Relaxed structures from a DFT study of ZrZn22 (Fd-3m)

They can include metastable forms and reference structures, such as a clean host or a free molecule. Learned potentials proposed many of the starting structures, and made any amorphous part.

A crystal (ZrZn22), relaxed in rev-vdW-DF2:
{"group": "Fd-3m", "origin": 2, "cell": {"a": 14.057}, "sites": [["Zn", "16c", 0, 0, 0], ["Zn", "16d", 0, 0, 0.5], ["Zn", "48f", 0.0145, 0.375, 0.375], ["Zn", "96g", 0.0617, 0.0617, 0.8189], ["Zr", "8b", 0.125, 0.125, 0.625]]}
